Relaxed crystal structures

GdAlO3 (I4/mcm), relaxed in r2SCAN:
{"group": "I4/mcm", "cell": {"a": 5.232, "c": 7.484}, "sites": [["Gd", "4b", 0, 0.5, 0.25], ["Al", "4c", 0, 0, 0], ["O", "4a", 0, 0, 0.25], ["O", "8h", 0.1976, 0.6976, 0]]}
